Relaxed surfaces of TaB2 (P6/mmm)

Miller indices refer to the conventional cell with roughly a = 3.1 Å, c = 3.2 Å. A slab's termination, or an adsorbate's site, needn't be the most stable one. Unless it was free, the lattice is the bulk crystal's, which may come from another functional.

A (0001) slab with OH added as an adsorbate (B24HOTa12), relaxed in r2SCAN with the first 20 atoms held:
38
Lattice="6.1802 0 0 -3.0901 5.3522 0 0 0 23.1652" pbc="T T F"
B 1.545 0.892 6.238
B 4.635 0.892 6.238
B 0 1.784 6.238
B 3.09 1.784 6.238
B 0 3.568 6.238
B 3.09 3.568 6.238
B -1.545 4.46 6.238
B 1.545 4.46 6.238
Ta 0 0 7.883
Ta 3.09 0 7.883
Ta -1.545 2.676 7.883
Ta 1.545 2.676 7.883
B 1.545 0.892 9.506
B 4.635 0.892 9.506
B 0 1.784 9.506
B 3.09 1.784 9.506
B 0 3.568 9.506
B 3.09 3.568 9.506
B -1.545 4.46 9.506
B 1.545 4.46 9.506
Ta -1.545 2.684 11.168
Ta 1.545 2.676 11.166
Ta -3.083 5.348 11.168
Ta -0.007 5.348 11.168
B 1.545 0.89 12.832
B 4.635 0.892 12.758
B -0.004 1.782 12.832
B 3.094 1.782 12.832
B -0.002 3.569 12.832
B 3.092 3.569 12.832
B -1.545 4.46 12.822
B 1.545 4.464 12.832
Ta 1.545 2.676 14.306
Ta 3.109 0.011 14.35
Ta 6.161 0.011 14.35
Ta 4.635 2.654 14.35
O -1.545 4.46 15.67
H -1.545 4.46 16.631

A (0001) slab with OH added as an adsorbate (B24HOTa12), relaxed in r2SCAN with the first 20 atoms held:
38
Lattice="6.1802 0 0 -3.0901 5.3522 0 0 0 23.1652" pbc="T T F"
B 1.545 0.892 6.238
B 4.635 0.892 6.238
B 0 1.784 6.238
B 3.09 1.784 6.238
B 0 3.568 6.238
B 3.09 3.568 6.238
B -1.545 4.46 6.238
B 1.545 4.46 6.238
Ta 0 0 7.883
Ta 3.09 0 7.883
Ta -1.545 2.676 7.883
Ta 1.545 2.676 7.883
B 1.545 0.892 9.506
B 4.635 0.892 9.506
B 0 1.784 9.506
B 3.09 1.784 9.506
B 0 3.568 9.506
B 3.09 3.568 9.506
B -1.545 4.46 9.506
B 1.545 4.46 9.506
Ta -1.552 2.688 11.165
Ta 1.553 2.681 11.169
Ta -3.083 5.341 11.165
Ta -0.008 5.348 11.169
B 1.54 0.888 12.821
B 4.631 0.89 12.8
B 0.004 1.786 12.8
B 3.095 1.788 12.821
B -0.006 3.566 12.821
B 3.09 3.568 12.847
B -1.545 4.46 12.847
B 1.551 4.462 12.821
Ta 3.126 0.02 14.3
Ta 1.51 2.656 14.3
Ta -0.008 0.014 14.376
Ta -1.537 2.662 14.376
O -2.318 4.014 15.851
H -2.318 4.014 16.809

A (0001) slab with OH added as an adsorbate (B24HOTa12), relaxed in r2SCAN with the first 20 atoms held:
38
Lattice="6.1802 0 0 -3.0901 5.3522 0 0 0 23.1652" pbc="T T F"
B 1.545 0.892 6.238
B 4.635 0.892 6.238
B 0 1.784 6.238
B 3.09 1.784 6.238
B 0 3.568 6.238
B 3.09 3.568 6.238
B -1.545 4.46 6.238
B 1.545 4.46 6.238
Ta 0 0 7.883
Ta 3.09 0 7.883
Ta -1.545 2.676 7.883
Ta 1.545 2.676 7.883
B 1.545 0.892 9.506
B 4.635 0.892 9.506
B 0 1.784 9.506
B 3.09 1.784 9.506
B 0 3.568 9.506
B 3.09 3.568 9.506
B -1.545 4.46 9.506
B 1.545 4.46 9.506
Ta 0 5.352 11.15
Ta -1.545 2.675 11.152
Ta 1.545 2.676 11.15
Ta -3.09 5.351 11.164
B 1.539 0.89 12.838
B 4.643 0.888 12.841
B 0 1.774 12.841
B 3.09 1.787 12.807
B -0.001 3.569 12.807
B 3.089 3.58 12.837
B -1.554 4.467 12.837
B 1.55 4.465 12.838
Ta 3.088 0.002 14.31
Ta -1.548 2.681 14.309
Ta 1.545 2.679 14.311
Ta -0.006 0.014 14.681
O 6.176 0.002 16.566
H -0.288 0.698 17.163

A (0001) slab with O2H added as an adsorbate (B24HO2Ta12), relaxed in r2SCAN with the first 20 atoms held:
39
Lattice="6.1802 0 0 -3.0901 5.3522 0 0 0 23.1652" pbc="T T F"
B 1.545 0.892 6.238
B 4.635 0.892 6.238
B 0 1.784 6.238
B 3.09 1.784 6.238
B 0 3.568 6.238
B 3.09 3.568 6.238
B -1.545 4.46 6.238
B 1.545 4.46 6.238
Ta 0 0 7.883
Ta 3.09 0 7.883
Ta -1.545 2.676 7.883
Ta 1.545 2.676 7.883
B 1.545 0.892 9.506
B 4.635 0.892 9.506
B 0 1.784 9.506
B 3.09 1.784 9.506
B 0 3.568 9.506
B 3.09 3.568 9.506
B -1.545 4.46 9.506
B 1.545 4.46 9.506
Ta 0 5.351 11.149
Ta -1.545 2.676 11.156
Ta 1.545 2.676 11.156
Ta 3.09 5.351 11.164
B 1.542 0.89 12.835
B 4.637 0.891 12.835
B 0 1.77 12.844
B 3.09 1.789 12.808
B 0.001 3.569 12.812
B 3.09 3.583 12.834
B -1.547 4.465 12.835
B 1.549 4.466 12.835
Ta 3.09 0.004 14.309
Ta 1.547 2.679 14.311
Ta 4.632 2.679 14.312
Ta 0 0.012 14.591
O 3.087 5.327 16.496
H 0.006 1.834 16.836
O -0.013 1.051 17.43
